Relaxed structures from a DFT study of CH2CH2CHC adsorbed on Rh(211)

They can include metastable forms and reference structures, such as a clean host or a free molecule. Learned potentials proposed many of the starting structures, and made any amorphous part.

A slab (C4H5Rh72), relaxed in rev-vdW-DF2 with the first 36 atoms held:
81
Lattice="10.4379 0 0 -2.0876 10.227 0 0 0 25" pbc="T T F"
Rh 9.394 0.852 6
Rh 7.307 2.557 6
Rh 5.219 4.261 6
Rh 3.131 5.966 6
Rh 1.044 7.67 6
Rh -1.044 9.375 6
Rh 3.479 0 6.778
Rh 1.392 1.704 6.778
Rh -0.696 3.409 6.778
Rh 7.654 5.114 6.778
Rh 5.567 6.818 6.778
Rh 3.479 8.523 6.778
Rh 5.915 0.852 7.556
Rh 3.827 2.557 7.556
Rh 1.74 4.261 7.556
Rh -0.348 5.966 7.556
Rh 8.002 7.67 7.556
Rh 5.915 9.375 7.556
Rh 0 0 8.334
Rh 8.35 1.704 8.334
Rh 6.263 3.409 8.334
Rh 4.175 5.114 8.334
Rh 2.088 6.818 8.334
Rh 0 8.523 8.334
Rh 2.436 0.852 9.112
Rh 0.348 2.557 9.112
Rh 8.698 4.261 9.112
Rh 6.611 5.966 9.112
Rh 4.523 7.67 9.112
Rh 2.436 9.375 9.112
Rh 6.959 0 9.89
Rh 4.871 1.704 9.89
Rh 2.783 3.409 9.89
Rh 0.696 5.114 9.89
Rh -1.392 6.818 9.89
Rh 6.959 8.523 9.89
Rh 5.219 4.257 10.643
Rh 1.046 7.642 10.622
Rh -1.058 9.364 10.644
Rh 9.382 0.843 10.652
Rh 7.295 2.545 10.653
Rh 3.128 5.947 10.652
Rh 1.369 1.672 11.419
Rh 9.723 3.391 11.401
Rh 7.637 5.092 11.404
Rh 5.553 6.8 11.402
Rh 3.458 8.499 11.393
Rh 1.369 10.211 11.399
Rh 5.913 0.854 12.176
Rh 3.828 2.561 12.17
Rh 1.742 4.257 12.179
Rh -0.354 5.979 12.183
Rh 7.987 7.667 12.184
Rh 5.923 9.392 12.177
Rh 8.361 1.7 13.027
Rh 6.268 3.405 13.041
Rh 4.173 5.101 13.034
Rh 2.091 6.818 13.024
Rh 0.027 8.503 12.988
Rh 8.323 10.197 13.19
Rh 0.32 2.591 13.713
Rh 8.695 4.268 13.71
Rh 6.603 5.936 13.715
Rh 4.489 7.645 13.695
Rh 2.461 9.363 13.698
Rh 2.421 0.818 13.827
Rh 4.827 1.659 14.41
Rh 2.738 3.357 14.414
Rh 0.668 5.085 14.415
Rh 4.82 10.197 14.406
Rh 9.033 6.862 14.47
Rh 6.809 8.427 14.463
C -0.777 9.515 14.531
C -0.833 8.621 15.663
H 0.172 8.369 16.042
H 9.276 0.108 16.211
C 7.206 9.238 16.316
C 8.567 8.732 16.77
H 6.391 8.914 16.982
H 8.468 7.745 17.254
H -1.46 9.407 17.553

A slab (C4H5Rh72), relaxed in rev-vdW-DF2 with the first 36 atoms held:
81
Lattice="10.4379 0 0 -2.0876 10.227 0 0 0 25" pbc="T T F"
Rh 9.394 0.852 6
Rh 7.307 2.557 6
Rh 5.219 4.261 6
Rh 3.131 5.966 6
Rh 1.044 7.67 6
Rh -1.044 9.375 6
Rh 3.479 0 6.778
Rh 1.392 1.704 6.778
Rh -0.696 3.409 6.778
Rh 7.654 5.114 6.778
Rh 5.567 6.818 6.778
Rh 3.479 8.523 6.778
Rh 5.915 0.852 7.556
Rh 3.827 2.557 7.556
Rh 1.74 4.261 7.556
Rh -0.348 5.966 7.556
Rh 8.002 7.67 7.556
Rh 5.915 9.375 7.556
Rh 0 0 8.334
Rh 8.35 1.704 8.334
Rh 6.263 3.409 8.334
Rh 4.175 5.114 8.334
Rh 2.088 6.818 8.334
Rh 0 8.523 8.334
Rh 2.436 0.852 9.112
Rh 0.348 2.557 9.112
Rh 8.698 4.261 9.112
Rh 6.611 5.966 9.112
Rh 4.523 7.67 9.112
Rh 2.436 9.375 9.112
Rh 6.959 0 9.89
Rh 4.871 1.704 9.89
Rh 2.783 3.409 9.89
Rh 0.696 5.114 9.89
Rh -1.392 6.818 9.89
Rh 6.959 8.523 9.89
Rh 9.379 0.841 10.645
Rh 5.218 4.253 10.642
Rh 1.046 7.645 10.622
Rh -1.058 9.366 10.643
Rh 7.295 2.541 10.655
Rh 3.127 5.945 10.651
Rh 1.372 1.68 11.418
Rh 9.723 3.387 11.404
Rh 7.639 5.09 11.403
Rh 5.555 6.794 11.4
Rh 3.463 8.498 11.396
Rh 1.367 10.209 11.408
Rh 5.914 0.854 12.176
Rh 3.824 2.565 12.177
Rh 1.728 4.274 12.203
Rh -0.355 5.978 12.184
Rh 7.99 7.657 12.177
Rh 5.933 9.375 12.181
Rh 8.361 1.689 13.032
Rh 6.265 3.403 13.043
Rh 4.179 5.105 13.033
Rh 2.103 6.829 13.007
Rh 0.027 8.502 13.009
Rh 8.339 10.223 13.143
Rh 0.324 2.596 13.715
Rh 8.679 4.242 13.699
Rh 6.609 5.933 13.705
Rh 4.517 7.653 13.69
Rh 2.48 9.365 13.707
Rh 2.428 0.823 13.838
Rh 4.839 1.659 14.413
Rh 2.74 3.362 14.416
Rh 6.86 8.439 14.439
Rh 4.848 10.18 14.415
Rh 0.69 5.121 14.453
Rh 9.024 6.827 14.516
C -0.801 9.532 14.52
C -1.063 8.69 15.659
H 1.039 8.3 16.005
C -0.158 6.487 16.185
H 0.823 5.907 16.269
H 8.51 8.981 16.286
C 0.071 7.984 16.427
H -0.856 6.013 16.892
H 0.055 8.245 17.5

A slab (C4H5Rh72), relaxed in rev-vdW-DF2 with the first 36 atoms held:
81
Lattice="10.4379 0 0 -2.0876 10.227 0 0 0 25" pbc="T T F"
Rh 9.394 0.852 6
Rh 7.307 2.557 6
Rh 5.219 4.261 6
Rh 3.131 5.966 6
Rh 1.044 7.67 6
Rh -1.044 9.375 6
Rh 3.479 0 6.778
Rh 1.392 1.704 6.778
Rh -0.696 3.409 6.778
Rh 7.654 5.114 6.778
Rh 5.567 6.818 6.778
Rh 3.479 8.523 6.778
Rh 5.915 0.852 7.556
Rh 3.827 2.557 7.556
Rh 1.74 4.261 7.556
Rh -0.348 5.966 7.556
Rh 8.002 7.67 7.556
Rh 5.915 9.375 7.556
Rh 0 0 8.334
Rh 8.35 1.704 8.334
Rh 6.263 3.409 8.334
Rh 4.175 5.114 8.334
Rh 2.088 6.818 8.334
Rh 0 8.523 8.334
Rh 2.436 0.852 9.112
Rh 0.348 2.557 9.112
Rh 8.698 4.261 9.112
Rh 6.611 5.966 9.112
Rh 4.523 7.67 9.112
Rh 2.436 9.375 9.112
Rh 6.959 0 9.89
Rh 4.871 1.704 9.89
Rh 2.783 3.409 9.89
Rh 0.696 5.114 9.89
Rh -1.392 6.818 9.89
Rh 6.959 8.523 9.89
Rh 7.301 2.55 10.649
Rh 3.126 5.947 10.641
Rh 1.036 7.663 10.627
Rh -1.056 9.369 10.633
Rh 9.382 0.842 10.652
Rh 5.217 4.252 10.651
Rh 1.378 1.678 11.416
Rh 9.727 3.378 11.407
Rh 7.635 5.088 11.404
Rh 5.549 6.794 11.399
Rh 3.455 8.497 11.41
Rh 1.366 10.207 11.431
Rh -0.359 5.947 12.15
Rh 5.897 0.838 12.177
Rh 3.818 2.542 12.186
Rh 1.74 4.258 12.182
Rh 8.001 7.665 12.178
Rh 5.912 9.376 12.177
Rh 8.346 1.708 13.045
Rh 6.258 3.401 13.047
Rh 4.166 5.104 13.032
Rh 2.092 6.818 13.017
Rh -0.001 8.515 12.993
Rh 8.341 10.218 12.999
Rh 0.342 2.548 13.698
Rh 8.699 4.258 13.709
Rh 6.603 5.945 13.697
Rh 4.546 7.657 13.701
Rh 2.409 0.815 13.835
Rh 2.428 9.333 13.808
Rh 4.848 1.667 14.421
Rh 2.736 3.374 14.419
Rh 0.697 5.161 14.442
Rh -1.357 6.826 14.438
Rh 6.937 8.467 14.414
Rh 4.855 10.185 14.415
C 0.716 7.334 14.589
C 1.492 8.224 15.453
H -1.122 9.739 15.588
C 1.94 0.014 15.727
H 2.331 7.712 15.955
C 0.88 9.304 16.342
H 1.782 0.899 16.364
H 1.721 9.888 16.754
H 0.41 8.794 17.214

A slab (C4H5Rh72), relaxed in rev-vdW-DF2 with the first 36 atoms held:
81
Lattice="10.4379 0 0 -2.0876 10.227 0 0 0 25" pbc="T T F"
Rh 9.394 0.852 6
Rh 7.307 2.557 6
Rh 5.219 4.261 6
Rh 3.131 5.966 6
Rh 1.044 7.67 6
Rh -1.044 9.375 6
Rh 3.479 0 6.778
Rh 1.392 1.704 6.778
Rh -0.696 3.409 6.778
Rh 7.654 5.114 6.778
Rh 5.567 6.818 6.778
Rh 3.479 8.523 6.778
Rh 5.915 0.852 7.556
Rh 3.827 2.557 7.556
Rh 1.74 4.261 7.556
Rh -0.348 5.966 7.556
Rh 8.002 7.67 7.556
Rh 5.915 9.375 7.556
Rh 0 0 8.334
Rh 8.35 1.704 8.334
Rh 6.263 3.409 8.334
Rh 4.175 5.114 8.334
Rh 2.088 6.818 8.334
Rh 0 8.523 8.334
Rh 2.436 0.852 9.112
Rh 0.348 2.557 9.112
Rh 8.698 4.261 9.112
Rh 6.611 5.966 9.112
Rh 4.523 7.67 9.112
Rh 2.436 9.375 9.112
Rh 6.959 0 9.89
Rh 4.871 1.704 9.89
Rh 2.783 3.409 9.89
Rh 0.696 5.114 9.89
Rh -1.392 6.818 9.89
Rh 6.959 8.523 9.89
Rh 9.39 0.836 10.649
Rh 7.311 2.538 10.631
Rh 5.202 4.258 10.63
Rh 3.114 5.958 10.647
Rh 1.034 7.667 10.649
Rh -1.047 9.371 10.653
Rh 1.374 1.688 11.412
Rh 9.712 3.391 11.425
Rh 7.65 5.104 11.397
Rh 5.556 6.784 11.417
Rh 3.461 8.5 11.403
Rh 1.374 10.208 11.4
Rh 5.918 0.844 12.183
Rh 3.823 2.559 12.187
Rh 1.728 4.269 12.186
Rh -0.36 5.966 12.178
Rh 8.006 7.66 12.173
Rh 5.924 9.361 12.173
Rh 6.235 3.377 12.917
Rh 8.372 1.663 13.009
Rh 4.127 5.13 12.982
Rh 2.071 6.822 13.034
Rh 0.001 8.526 13.05
Rh -2.084 10.22 13.046
Rh 2.451 0.855 13.716
Rh 0.339 2.556 13.721
Rh 4.511 7.664 13.702
Rh 2.433 9.382 13.709
Rh 8.648 4.21 13.838
Rh 6.558 5.934 13.825
Rh 0.631 5.077 14.418
Rh 9.033 6.813 14.426
Rh 6.922 8.462 14.416
Rh 4.857 10.173 14.413
Rh 4.931 1.737 14.453
Rh 2.796 3.393 14.455
C 6.784 4.131 14.672
C 6.126 3.234 15.607
H 3.999 5.373 15.68
C 3.791 4.344 16.018
H 6.857 2.551 16.076
C 5.034 3.671 16.586
H 2.983 4.38 16.772
H 4.743 2.78 17.167
H 5.5 4.365 17.321

A slab (C4H5Rh72), relaxed in rev-vdW-DF2 with the first 36 atoms held:
81
Lattice="10.4379 0 0 -2.0876 10.227 0 0 0 25" pbc="T T F"
Rh 9.394 0.852 6
Rh 7.307 2.557 6
Rh 5.219 4.261 6
Rh 3.131 5.966 6
Rh 1.044 7.67 6
Rh -1.044 9.375 6
Rh 3.479 0 6.778
Rh 1.392 1.704 6.778
Rh -0.696 3.409 6.778
Rh 7.654 5.114 6.778
Rh 5.567 6.818 6.778
Rh 3.479 8.523 6.778
Rh 5.915 0.852 7.556
Rh 3.827 2.557 7.556
Rh 1.74 4.261 7.556
Rh -0.348 5.966 7.556
Rh 8.002 7.67 7.556
Rh 5.915 9.375 7.556
Rh 0 0 8.334
Rh 8.35 1.704 8.334
Rh 6.263 3.409 8.334
Rh 4.175 5.114 8.334
Rh 2.088 6.818 8.334
Rh 0 8.523 8.334
Rh 2.436 0.852 9.112
Rh 0.348 2.557 9.112
Rh 8.698 4.261 9.112
Rh 6.611 5.966 9.112
Rh 4.523 7.67 9.112
Rh 2.436 9.375 9.112
Rh 6.959 0 9.89
Rh 4.871 1.704 9.89
Rh 2.783 3.409 9.89
Rh 0.696 5.114 9.89
Rh -1.392 6.818 9.89
Rh 6.959 8.523 9.89
Rh 9.379 0.844 10.638
Rh 1.041 7.657 10.637
Rh -1.05 9.367 10.628
Rh 7.292 2.546 10.658
Rh 5.211 4.255 10.653
Rh 3.121 5.954 10.659
Rh 1.374 1.677 11.41
Rh 9.722 3.386 11.399
Rh 7.633 5.087 11.404
Rh 5.54 6.798 11.405
Rh 3.457 8.501 11.414
Rh 1.377 10.199 11.43
Rh 7.985 7.654 12.148
Rh 5.905 0.844 12.188
Rh 3.817 2.536 12.185
Rh 1.743 4.263 12.18
Rh -0.352 5.964 12.178
Rh 5.913 9.375 12.179
Rh -0.002 0.009 13.02
Rh 8.347 1.7 13.028
Rh 4.175 5.113 13.048
Rh 2.076 6.827 13.028
Rh -0.006 8.516 12.996
Rh 6.25 3.404 13.052
Rh 0.332 2.577 13.701
Rh 8.679 4.247 13.696
Rh 6.605 5.965 13.709
Rh 4.514 7.66 13.695
Rh 2.387 0.829 13.806
Rh 2.438 9.369 13.822
Rh 4.848 1.681 14.44
Rh 2.739 3.386 14.417
Rh 0.643 5.082 14.414
Rh -1.397 6.844 14.431
Rh 7.003 8.53 14.443
Rh 4.888 10.177 14.417
C -1.337 8.998 14.576
C -0.524 9.836 15.454
C 2.026 9.592 15.868
H 0.999 0.376 16.009
H 0.525 8.08 16.125
H 4.291 0.426 16.193
C 0.608 9.175 16.25
H 2.782 8.976 16.384
H 0.452 9.39 17.326
